Relaxed structures: amorphous SiO2/HfO2 with an oxide layer of 75% Tb and 25% Th

Each slab has the added oxide between SiO2 below and HfO2 above. Learned potentials melted, quenched and relaxed it. DFT then relaxed only its middle, for up to 12 steps.

A slab (Hf24O109Si24Tb6Th2), relaxed in r2SCAN:
165
Lattice="10.5 0 0 0 10.5 0 0 0 29" pbc="T T F"
O 4.05 3.231 5.061
O 6.595 4.036 5.133
O 1.349 4.02 5.313
O 7.47 6.649 5.324
O 6.12 1.372 5.47
O 3.249 5.728 5.543
O 5.039 7.69 5.479
Si 5.555 2.891 5.645
O 9.084 4.483 5.732
O 6.96 9.418 5.68
Si 2.902 4.169 5.793
Si 7.578 5.099 5.897
Si 6.583 7.89 5.96
O 8.576 0.774 6.152
Si 0.034 3.964 6.298
Si 3.808 7.034 6.308
Si 7.029 0.372 6.406
O 2.605 8.134 6.417
O 0.534 10.145 6.649
O 0.008 2.388 6.685
Si 9.966 0.881 6.962
O 5.448 2.96 7.252
Si 1.488 8.949 7.303
O 2.979 3.756 7.384
O 6.995 5.216 7.433
O 0.316 5.029 7.489
O 6.71 7.757 7.584
O 4.504 6.445 7.681
O 0.514 7.755 7.859
O 6.599 0.377 8.031
Si 4.164 3.02 8.209
Si 6.077 6.374 8.151
O 2.411 9.719 8.389
O 9.461 0.794 8.492
Si 0.559 6.25 8.5
O 3.743 1.508 8.617
O 2.083 6.1 9.197
Si 2.594 0.568 9.273
O 1.241 1.415 9.408
Si 6.412 0.382 9.628
O 4.403 3.789 9.592
O 6.183 6.269 9.737
O 10.095 6.106 9.792
Si 10.228 1.076 9.898
O 6.138 1.902 10.145
O 5.324 9.825 10.189
O 7.782 0.007 10.318
O 3.368 8.133 10.323
Si 2.767 6.675 10.566
O 9.685 2.363 10.711
O 2.969 0.14 10.792
Si 5.182 3.018 10.792
O 10.174 10.307 10.94
Si 4.031 9.413 11.094
Si 5.674 5.768 11.178
Si 0.083 5.846 11.336
O 4.039 5.891 11.278
O 6.119 4.211 11.416
O 1.454 6.781 11.605
Si 8.661 10.071 11.587
O 0.54 4.341 11.661
O 8.408 8.487 11.698
O 4.344 2.391 11.973
Si 10.325 2.946 12.116
O 9.279 6.146 12.222
O 6.539 6.607 12.284
Si 8.091 7.192 12.563
O 0.928 1.907 12.721
O 4.082 9.165 12.654
O 8.332 0.436 12.886
O 9.193 3.066 13.249
Hf 2.925 1.869 13.359
Th 6.971 2.427 13.644
Tb 1.825 8.701 13.651
O 8.062 7.428 14.121
O 2.525 0.231 14.391
O 6.069 4.198 14.373
O 2.697 3.333 14.469
O 10.409 9.402 14.527
Tb 10.027 1.06 14.641
O 4.912 1.584 14.596
O 1.066 6.838 14.678
Tb 6.129 6.476 14.939
O 3.264 8.303 15.236
O 7.911 1.665 15.467
Tb 9.723 7.623 15.627
Th 4.49 10.067 15.628
O 4.177 5.789 15.735
Tb 4.36 3.657 15.78
O 6.223 8.601 15.983
Hf 2.427 6.66 16.175
O 0.702 1.679 16.329
O 7.486 5.638 16.26
O 0.906 7.911 17.091
O 1.787 5.08 17.261
O 5.706 0.083 17.623
O 5.861 3.534 17.631
Tb 7.329 1.746 17.663
O 3.415 2.93 17.713
O 8.66 7.501 17.735
O 3.107 10.449 17.717
Hf 1.836 1.689 17.841
O 8.522 3.644 17.917
Hf 6.902 8.796 17.904
O 8.417 10.27 17.865
O 3.251 7.409 17.999
Hf 7.009 5.128 18.053
O 6.054 6.951 18.117
Hf 1.821 8.939 18.482
O 0.755 0.279 18.802
Si 1.586 4.765 18.796
O 0.933 3.225 18.946
Hf 4.506 3.332 19.411
O 0.247 5.498 19.383
Hf 4.502 0.134 19.459
Hf 9.524 3.633 19.548
Hf 4.551 7.067 19.471
Hf 9.449 7.095 19.493
O 5.566 8.88 19.548
Hf 9.489 10.315 19.539
O 5.718 1.741 19.632
O 5.398 5.145 19.625
O 0.263 8.556 19.728
O 8.692 1.737 19.83
O 2.825 5.013 19.82
O 8.244 5.302 19.908
O 3.093 1.67 19.962
O 8.187 8.71 20
O 3.083 8.83 20.053
O 4.18 3.479 21.636
O 9.429 3.48 21.63
O 4.177 6.977 21.629
O 9.427 6.978 21.624
O 4.182 10.482 21.635
O 9.431 10.483 21.628
O 1.649 3.48 21.83
O 6.899 3.477 21.828
O 1.646 6.98 21.819
O 6.897 6.979 21.818
O 1.652 10.482 21.829
O 6.899 10.478 21.826
Hf 2.766 1.731 22.12
Hf 8.015 1.729 22.113
Hf 2.763 5.231 22.113
Hf 8.013 5.229 22.107
Hf 2.763 8.729 22.111
Hf 8.013 8.728 22.105
Hf 0.174 3.479 23.219
Hf 5.427 3.478 23.221
Hf 0.174 6.979 23.211
Hf 5.426 6.977 23.213
Hf 0.177 10.478 23.216
Hf 5.428 10.476 23.22
O 1.32 1.73 23.643
O 4.129 1.732 23.599
O 6.572 1.726 23.639
O 9.378 1.731 23.59
O 1.319 5.232 23.637
O 4.128 5.232 23.591
O 6.571 5.23 23.635
O 9.376 5.234 23.586
O 1.321 8.726 23.636
O 4.129 8.727 23.586
O 6.573 8.725 23.636
O 9.378 8.73 23.581

A slab (Hf24O109Si24Tb6Th2), relaxed in r2SCAN:
165
Lattice="10.5 0 0 0 10.5 0 0 0 29" pbc="T T F"
O 5.556 5.339 5.123
O 2.915 6.08 5.15
O 4.749 7.971 5.244
O 3.831 10.454 5.163
O 6.627 9.704 5.267
O 1.243 9.675 5.398
Si 4.431 6.442 5.629
O 7.293 3.114 5.675
O 9.223 9.119 5.665
Si 5.069 9.499 5.702
O 1.045 4.351 5.784
O 0.517 7.113 5.782
Si 2.395 0.167 5.961
O 1.891 1.73 6.016
Si 1.555 5.878 6.04
O 9.864 2.401 6.087
Si 6.113 4.17 6.122
Si 0.204 8.68 6.174
Si 7.862 9.688 6.343
Si 0.844 2.901 6.52
O 4.822 3.277 6.594
Si 8.362 2.306 6.653
O 8.015 0.734 6.832
O 4.457 6.346 7.243
O 5.171 9.845 7.302
O 2.683 10.059 7.448
O 6.718 4.893 7.46
O 1.917 5.953 7.621
O 7.599 8.615 7.558
O 0.293 8.938 7.781
O 8.348 3.036 8.124
O 0.941 3.118 8.134
Si 4.509 2.993 8.174
Si 3.371 5.82 8.306
Si 4.021 10.445 8.283
O 3.85 1.557 8.373
Si 7.117 3.914 8.704
O 3.652 4.265 8.723
O 5.884 2.938 9.044
O 9.031 7.112 8.954
Si 7.902 8.33 9.107
Si 10.251 8.219 9.152
Si 0.715 3.425 9.722
O 3.277 6.643 9.685
O 9.123 9.332 9.731
O 4.346 9.847 9.745
O 7.475 4.918 9.906
O 6.548 8.308 9.959
O 0.897 7.577 10.084
O 9.724 3.777 10.226
O 1.463 4.812 10.153
O 1.136 2.048 10.519
Si 1.891 6.339 10.495
Si 5.519 9.321 10.78
Si 8.669 4.752 10.978
O 6.451 0.061 11.312
O 9.437 6.097 11.547
Si 0.925 1.402 12.023
O 4.836 8.603 12.042
O 2.22 6.351 12.065
O 0.451 10.274 12.23
O 8.054 4.019 12.257
O 8.434 8.493 12.348
Th 8.242 0.193 12.533
O 10.031 2.029 12.587
Si 9.273 7.196 12.773
O 2.249 1.584 12.863
O 0.215 7.834 13.268
Si 2.29 5.6 13.483
O 3.301 4.301 13.571
Si 0.731 9.336 13.596
Th 9.364 3.772 13.993
O 8.686 6.296 13.992
Tb 4.216 8.454 14.024
O 0.874 5.175 14.144
O 2.213 9.419 14.149
O 7.906 2.002 14.292
O 3.03 6.634 14.513
O 7.435 9.794 14.479
Tb 2.942 2.247 14.728
O 10.101 9.985 14.744
Tb 4.71 5.147 15.057
O 5.654 7.081 15.107
O 0.797 2.756 15.294
O 6.625 4.154 15.492
Si 8.602 9.774 15.568
Tb 7.601 6.372 15.838
O 5.122 1.389 15.934
Hf 6.942 2.189 16.012
O 9.33 4.637 16.242
Tb 1.136 4.817 16.358
O 8.651 8.383 16.443
O 8.541 0.604 16.506
O 2.525 0.989 16.466
O 3.322 4.087 16.478
Tb 0.335 1.1 16.72
Hf 4.016 0.765 17.76
O 7.674 2.938 17.805
O 0.238 3.013 17.953
O 5.345 6.147 18.043
O 0.134 6.184 18.045
O 5.356 9.61 18.022
O 8.085 6.17 18.087
O 2.786 6.27 18.055
O 2.868 9.494 18.121
O 0.115 9.558 18.07
O 4.95 2.662 18.27
Hf 9.086 4.344 18.327
Hf 4.053 4.525 18.39
Hf 9.411 7.903 18.366
Hf 3.97 7.907 18.572
O 2.438 1.213 19.143
O 7.643 0.916 19.538
O 7.773 8.184 19.503
Hf 6.545 2.583 19.612
O 2.452 4.279 19.568
Hf 6.662 6.179 19.64
Hf 1.398 9.764 19.592
Hf 1.16 2.635 19.732
Hf 1.396 6.178 19.667
Hf 6.528 9.842 19.688
O 7.696 4.384 19.862
O 2.528 7.905 19.994
O 5.152 0.88 20.131
O 10.424 4.469 20.096
O 5.21 4.56 20.112
O 0.012 7.873 20.095
O 5.265 7.868 20.126
O 0.137 0.911 20.168
O 1.145 2.681 21.777
O 6.395 2.681 21.775
O 1.147 6.181 21.779
O 6.396 6.183 21.777
O 1.149 9.676 21.782
O 6.397 9.679 21.778
O 3.869 2.689 21.971
O 9.118 2.68 21.97
O 3.867 6.192 21.973
O 9.119 6.184 21.973
O 3.869 9.687 21.973
O 9.12 9.681 21.973
Hf 4.984 0.937 22.259
Hf 10.235 0.932 22.26
Hf 4.984 4.44 22.259
Hf 10.234 4.432 22.26
Hf 4.986 7.938 22.262
Hf 10.238 7.933 22.265
Hf 2.398 2.687 23.361
Hf 7.646 2.68 23.36
Hf 2.398 6.188 23.365
Hf 7.649 6.182 23.362
Hf 2.401 9.685 23.366
Hf 7.65 9.681 23.362
O 1.103 0.937 23.735
O 6.351 0.935 23.734
O 1.102 4.438 23.735
O 6.352 4.436 23.733
O 1.107 7.932 23.741
O 6.357 7.933 23.735
O 3.545 0.939 23.784
O 8.794 0.931 23.784
O 3.545 4.439 23.785
O 8.794 4.429 23.783
O 3.55 7.94 23.792
O 8.799 7.933 23.79

A slab (Hf24O109Si24Tb6Th2), relaxed in r2SCAN:
165
Lattice="10.5 0 0 0 10.5 0 0 0 29" pbc="T T F"
O 7.792 6.409 5.116
O 9.318 0.576 5.23
O 5.131 6.697 5.224
O 4.4 3.028 5.306
O 6.5 4.325 5.269
O 0.735 9.336 5.254
O 9.634 3.344 5.4
O 1.735 3.892 5.491
O 2.828 7.731 5.513
O 7.236 1.981 5.555
O 10.344 5.91 5.607
Si 6.416 5.857 5.691
Si 8.843 1.992 5.89
Si 5.953 2.95 5.871
O 9.013 8.357 5.87
Si 0.259 4.372 6.011
Si 9.833 9.723 5.966
Si 9.035 6.769 6.072
Si 2.049 9.017 6.111
Si 3.193 3.701 6.219
O 2.794 10.474 6.219
Si 3.943 6.858 6.327
O 3.531 5.275 6.7
O 3.059 2.506 7.342
O 6.294 5.914 7.32
O 9.304 1.963 7.459
O 5.747 2.725 7.46
Si 2.815 0.906 7.571
O 0.318 4.396 7.638
O 8.743 6.346 7.644
O 4.352 7.884 7.563
O 1.593 8.544 7.594
O 9.842 10.011 7.566
Si 10.226 0.905 8.293
O 1.346 0.961 8.262
Si 7.461 5.685 8.422
O 3.918 0.04 8.456
O 7.516 4.09 8.739
Si 4.266 8.987 8.812
Si 6.365 2.916 8.928
O 1.421 6.456 9.041
Si 0.592 5.056 9.085
Si 1.578 8.041 9.094
O 6.826 1.428 9.53
O 5.645 9.28 9.596
O 3.016 8.454 9.738
O 8.115 9.482 9.687
O 5.196 3.502 9.846
O 9.93 0.726 9.888
O 1.528 4.04 9.909
O 9.773 5.383 9.911
O 7.392 6.173 9.988
O 0.351 8.686 9.993
Si 6.778 10.344 10.124
Si 9.56 9.708 10.395
Si 8.57 5.524 11.013
Si 4.805 3.631 11.441
Si 1.976 4.274 11.458
O 3.534 4.631 11.531
O 6.834 0.02 11.725
O 8.607 4.069 11.782
O 4.527 2.108 11.969
O 9.424 9.377 11.954
O 8.874 6.728 12.068
O 1.028 5.388 12.193
O 1.635 2.907 12.256
O 6.066 4.117 12.266
Tb 7.114 2.235 12.466
Th 0.617 7.733 12.529
O 5.434 7.859 12.579
O 2.747 7.869 12.682
Tb 7.422 8.427 12.899
Tb 2.889 1.319 13.213
Tb 10.257 3.691 13.267
O 1.024 10.372 13.331
O 9.239 1.618 13.442
Si 4.131 8.271 13.398
O 3.982 9.909 13.78
Si 10.469 0.792 14.148
O 6.502 2.077 14.539
O 0.303 7.744 14.68
O 0.968 1.996 14.762
O 8.07 7.149 14.757
O 3.733 2.422 15.014
O 4.22 7.746 14.97
O 6.389 9.27 14.954
O 9.947 4.712 15.057
O 9.809 10.431 15.377
Si 5.286 2.388 15.583
Hf 9.7 6.417 15.778
Hf 4.355 9.742 15.833
Tb 7.64 0.42 15.851
O 2.584 0.089 16.25
Th 6.395 7.295 16.195
Tb 0.882 9.201 16.337
O 5.354 0.92 16.384
O 5.555 3.789 16.375
Hf 2.146 2.301 16.521
O 1.452 4.019 17.131
O 0.582 7.116 17.208
O 8.327 6.41 17.29
O 7.814 1.797 17.42
O 4.457 8.434 17.45
O 7.439 9.082 17.354
O 0.693 1.735 17.907
O 3.766 2.474 17.859
Hf 5.178 4.188 18.292
O 5.992 6.196 18.322
O 0.372 9.369 18.474
O 3.67 5.4 18.707
Hf 0.639 3.724 18.901
O 7.337 4.133 18.853
Hf 4.188 7.253 19.126
Hf 0.428 7.433 19.146
O 10.029 5.479 19.204
Hf 7.979 5.942 19.182
O 6.023 0.414 19.303
Hf 7.61 2.075 19.258
Hf 7.41 9.431 19.268
Hf 4.109 1.239 19.416
Hf 0.475 0.6 19.505
O 2.468 0.212 19.582
O 8.862 0.274 19.559
O 5.54 2.841 19.826
O 9.515 2.766 19.813
O 2.312 7.799 19.77
O 8.979 7.916 19.779
O 2.124 2.958 19.913
O 5.878 8.169 19.906
O 0.523 1.518 21.487
O 4.02 1.519 21.487
O 7.521 1.52 21.489
O 0.523 6.77 21.479
O 4.023 6.771 21.479
O 7.524 6.771 21.481
O 0.523 4.045 21.677
O 4.019 4.045 21.674
O 7.521 4.046 21.677
O 0.522 9.297 21.677
O 4.027 9.298 21.676
O 7.526 9.299 21.673
Hf 2.271 2.928 21.969
Hf 5.77 2.931 21.966
Hf 9.271 2.93 21.968
Hf 2.275 8.182 21.96
Hf 5.776 8.182 21.96
Hf 9.273 8.181 21.963
Hf 0.523 0.265 23.071
Hf 4.025 0.265 23.07
Hf 7.524 0.266 23.07
Hf 0.524 5.517 23.064
Hf 4.022 5.518 23.062
Hf 7.523 5.518 23.064
O 2.27 1.558 23.445
O 5.768 1.562 23.443
O 9.274 1.56 23.443
O 2.271 6.811 23.432
O 5.773 6.813 23.434
O 9.275 6.811 23.436
O 2.273 4.368 23.494
O 5.77 4.372 23.488
O 9.271 4.37 23.492
O 2.275 9.616 23.49
O 5.778 9.619 23.492
O 9.271 9.617 23.495

A slab (Hf24O109Si24Tb6Th2), relaxed in r2SCAN:
165
Lattice="10.5 0 0 0 10.5 0 0 0 29" pbc="T T F"
O 3.676 7.601 5.052
O 3.082 10.198 5.185
O 2.122 2.226 5.348
O 2.661 4.949 5.342
O 5.307 5.463 5.267
O 0.123 4.007 5.543
Si 3.829 6.07 5.649
O 5.762 9.239 5.558
Si 4.127 9.036 5.73
O 0.396 0.261 5.776
O 7.866 4.524 5.8
O 7.292 7.121 5.792
Si 1.979 0.696 5.924
O 8.884 2.026 5.901
Si 1.704 3.715 5.905
O 8.358 9.813 5.855
Si 6.698 5.622 6.147
Si 9.169 3.607 6.225
Si 7.172 8.71 6.224
Si 9.377 0.523 6.354
O 3.804 6.419 7.231
O 4.008 9.13 7.347
O 2.336 0.606 7.519
O 1.901 3.538 7.507
O 6.119 5.39 7.699
O 9.402 3.874 7.811
O 7.287 8.563 7.858
O 9.405 0.626 7.98
O 8.967 6.445 8.094
Si 3.455 10.267 8.342
Si 4.685 5.792 8.422
Si 9.754 5.168 8.715
O 0.86 5.498 8.768
Si 8.414 7.812 8.769
O 4.608 0.813 8.865
Si 2.019 4.33 8.885
O 3.613 4.698 9.035
O 9.591 8.907 9.15
O 2.584 9.327 9.342
Si 9.383 0.085 9.49
O 4.842 6.859 9.612
O 1.556 3.371 10.108
O 7.686 7.319 10.117
O 10.273 1.398 10.157
O 9.609 4.363 10.187
O 8.164 0.022 10.486
Si 4.59 1.109 10.625
Si 0.036 2.955 10.642
O 4.354 2.738 10.905
Si 2.538 9.419 10.924
O 3.227 0.352 11.218
Si 4.375 6.909 11.154
O 7.086 5.111 11.417
Si 7.182 6.712 11.482
O 3.446 8.18 11.538
O 3.751 5.467 11.612
O 1.102 9.266 11.594
O 5.663 0.512 11.662
O 5.738 7.269 11.941
Si 4.004 3.877 11.992
O 7.371 2.667 12.098
O 10.417 3.068 12.227
Tb 7.944 0.72 12.468
Si 6.913 4.039 12.649
O 0.564 6.788 12.589
O 8.256 7.013 12.659
Si 0.72 8.339 12.898
O 2.803 3.535 13.031
O 5.296 4.074 13.032
Tb 9.905 5.029 13.004
O 9.753 9.027 13.315
O 7.092 9.341 13.365
Si 8.309 8.341 13.617
Th 4.675 9.846 13.843
O 3.124 0.964 13.928
O 7.755 4.549 13.932
O 1.891 8.582 14.007
Si 2.653 2.446 14.285
O 5.288 7.26 14.591
O 8.744 0.933 14.928
Tb 4.361 5.306 14.858
O 5.823 0.829 15.001
O 1.254 2.547 15.056
O 8.22 7.798 15.132
O 10.233 5.103 15.16
O 3.795 3.074 15.339
O 2.567 6.246 15.794
O 3.893 9.15 15.841
Hf 2.146 8.303 15.991
Tb 8.224 4.608 16.148
O 0.363 9.376 16.096
Hf 7.345 0.849 16.272
Tb 0.158 1.063 16.304
Hf 6.316 7.393 16.257
O 5.866 5.372 16.432
Hf 1.04 5.112 16.675
Hf 9.227 8.355 16.889
O 6.83 9.271 16.925
Hf 3.805 2.143 17.135
O 7.932 2.6 17.138
O 0.4 7.079 17.1
O 7.979 6.587 17.244
O 2.34 0.735 17.295
O 8.919 10.386 17.442
O 2.315 3.617 17.478
O 9.923 4.272 17.64
O 5.408 0.743 17.904
O 5.192 3.362 17.974
O 5.375 7.466 18.182
O 2.234 8.719 18.188
O 1.781 5.79 18.748
Hf 5.724 9.338 18.717
O 0.024 1.458 18.771
Tb 5.824 5.389 18.822
O 9.535 8.307 18.876
Hf 0.935 7.577 19.035
Hf 2.331 0.152 19.237
Hf 9.286 3.144 19.151
O 3.279 2.003 19.333
Hf 9.254 10.396 19.439
Hf 2.342 3.948 19.454
O 8.033 1.564 19.623
Th 5.892 2.138 19.694
O 7.443 4.12 19.831
O 7.304 9.594 19.895
O 4.082 9.818 19.897
O 0.689 9.654 20.048
O 0.447 3.884 20.101
O 4.18 4.466 20.071
O 2.287 0.528 21.661
O 5.787 0.531 21.656
O 9.278 0.53 21.658
O 2.289 5.78 21.666
O 5.792 5.782 21.668
O 9.28 5.781 21.669
O 2.292 3.251 21.855
O 5.788 3.254 21.86
O 9.287 3.254 21.858
O 2.29 8.501 21.857
O 5.793 8.5 21.86
O 9.289 8.5 21.857
Hf 0.54 4.367 22.146
Hf 4.04 4.367 22.148
Hf 0.539 9.616 22.143
Hf 4.042 9.615 22.141
Hf 7.54 9.617 22.141
Hf 7.538 4.371 22.151
Hf 2.289 1.778 23.244
Hf 5.788 1.776 23.244
Hf 9.286 1.78 23.244
Hf 2.291 7.03 23.249
Hf 5.792 7.029 23.254
Hf 9.289 7.031 23.253
O 0.532 0.483 23.614
O 4.042 0.481 23.614
O 7.535 0.483 23.616
O 0.541 5.733 23.621
O 4.04 5.733 23.623
O 7.537 5.734 23.631
O 0.54 2.924 23.667
O 4.037 2.923 23.674
O 7.538 2.925 23.674
O 0.54 8.176 23.672
O 4.041 8.175 23.672
O 7.543 8.178 23.676

A slab (Hf24O109Si24Tb6Th2), relaxed in r2SCAN:
165
Lattice="10.5 0 0 0 10.5 0 0 0 30" pbc="T T F"
O 2.317 4.683 5.447
O 4.77 3.497 5.641
O 10.159 4.002 5.61
O 4.715 6.122 5.718
O 7.372 3.883 6
Si 3.841 4.795 6.04
O 1.594 2.268 6.221
Si 1.159 3.825 6.236
O 6.919 7.622 6.252
O 6.469 1.469 6.473
Si 6.066 3.047 6.524
O 2.811 0.039 6.594
Si 8.874 3.632 6.561
O 8.157 9.908 6.594
Si 5.41 7.195 6.728
O 4.389 8.449 6.796
O 8.982 2.022 6.855
O 9.612 7.793 7.008
Si 8.081 8.376 7.136
Si 7.846 0.887 7.151
Si 2.26 1.358 7.37
Si 3.17 9.232 7.487
O 3.602 4.779 7.639
O 1.856 8.238 7.654
O 1.033 4.197 7.823
O 8.996 4.578 7.884
O 5.712 3.369 8.096
Si 0.318 7.854 8.129
O 3.384 2.216 8.182
O 5.585 6.609 8.243
O 1.217 0.791 8.473
Si 4.162 3.597 8.581
O 7.768 0.681 8.736
Si 10.361 4.846 8.737
O 7.567 8.204 8.695
O 0.245 6.421 8.903
O 3.718 9.927 8.863
O 10.392 9.069 9.105
Si 6.719 6.977 9.39
Si 0.48 10.489 9.662
O 7.512 5.643 9.952
O 7.895 2.892 10.107
Si 8.228 1.303 10.16
O 4.072 3.683 10.188
O 9.957 4.403 10.229
O 9.812 0.901 10.313
Si 3.313 10.124 10.445
O 6.024 7.752 10.59
Si 8.345 4.371 10.669
O 1.713 10.232 10.693
O 3.981 1.084 10.947
Si 4.398 2.565 11.302
O 3.809 8.892 11.33
O 7.382 0.694 11.39
Si 5.184 8.194 11.892
O 8.229 4.404 12.252
O 5.055 3.167 12.541
O 8.437 8.999 12.481
Si 7.343 10.137 12.643
O 5.885 9.43 12.677
O 5.024 6.88 12.769
Th 5.833 5.115 13.87
Tb 9.246 7.672 13.866
O 7.57 0.49 14.047
O 0.979 4.318 13.971
Tb 9.376 3.876 14.217
O 8.001 5.853 14.418
O 0.133 9.269 14.4
O 5.076 1.112 14.554
O 3.592 5.103 14.636
O 6.977 3.102 14.766
Si 6.555 1.513 14.927
Si 2.148 4.425 15.056
O 2.663 8.393 15.285
O 9.455 2.037 15.507
Si 1.291 9.242 15.537
O 5.788 6.495 15.674
O 8.287 8.277 15.684
O 2.551 2.981 15.756
O 1.772 0.238 15.872
Tb 3.904 10.394 15.881
Tb 9.147 10.365 16.058
O 1.689 5.373 16.314
O 9.3 4.978 16.392
O 6.929 1.168 16.526
Hf 7.731 6.453 16.528
Th 3.676 6.708 16.585
O 0.414 8.685 16.79
Tb 8.176 3.143 16.934
Si 3.249 2.923 17.215
O 4.662 8.796 17.244
O 4.25 1.639 17.284
O 6.776 4.855 17.375
O 4.008 4.312 17.582
Tb 0.37 5.066 18.17
O 2.06 2.808 18.398
O 9.673 6.859 18.41
O 9.654 10.44 18.392
O 9.838 2.978 18.518
O 1.942 6.923 18.511
O 7.178 7.206 18.469
O 7.028 10.064 18.641
Hf 5.881 1.274 18.663
O 4.677 6.55 18.745
O 7.14 2.912 18.849
Hf 0.443 8.431 18.796
O 1.706 10.168 18.771
Hf 0.478 1.356 19.04
Hf 5.621 4.614 19.047
Hf 5.625 8.491 19.02
O 4.631 10.479 19.47
O 4.741 2.756 19.601
O 9.412 4.976 20.145
Hf 8.366 6.769 20.09
Hf 3.068 6.617 20.209
Hf 8.301 10.2 20.215
Hf 8.516 3.211 20.295
Hf 2.966 3.331 20.314
O 9.496 8.515 20.298
Hf 2.947 9.979 20.313
O 9.623 1.402 20.545
O 1.662 4.891 20.511
O 4.153 8.306 20.464
O 4.17 4.949 20.566
O 6.937 4.957 20.601
O 6.956 1.274 20.684
O 1.901 1.446 20.664
O 1.636 8.348 20.666
O 6.955 8.439 20.721
O 2.843 3.158 22.344
O 8.094 3.155 22.347
O 2.839 6.665 22.342
O 8.091 6.654 22.346
O 8.096 10.149 22.348
O 2.845 10.156 22.34
O 0.318 3.158 22.536
O 5.57 3.156 22.541
O 0.314 6.659 22.535
O 5.566 6.656 22.538
O 0.319 10.157 22.535
O 5.571 10.156 22.541
Hf 1.436 1.407 22.825
Hf 6.686 1.405 22.834
Hf 1.432 4.91 22.826
Hf 6.683 4.908 22.832
Hf 1.435 8.408 22.824
Hf 6.684 8.406 22.831
Hf 4.098 3.155 23.928
Hf 9.35 3.155 23.929
Hf 4.095 6.657 23.926
Hf 9.348 6.656 23.928
Hf 4.098 10.155 23.925
Hf 9.353 10.153 23.927
O -0.001 1.405 24.349
O 2.807 1.409 24.297
O 8.059 1.408 24.303
O 2.803 4.912 24.297
O 8.057 4.908 24.302
O 2.806 8.412 24.298
O 8.057 8.405 24.304
O 5.247 1.405 24.354
O 5.244 4.907 24.354
O 10.497 4.907 24.351
O 5.246 8.404 24.354
O 10.499 8.406 24.351
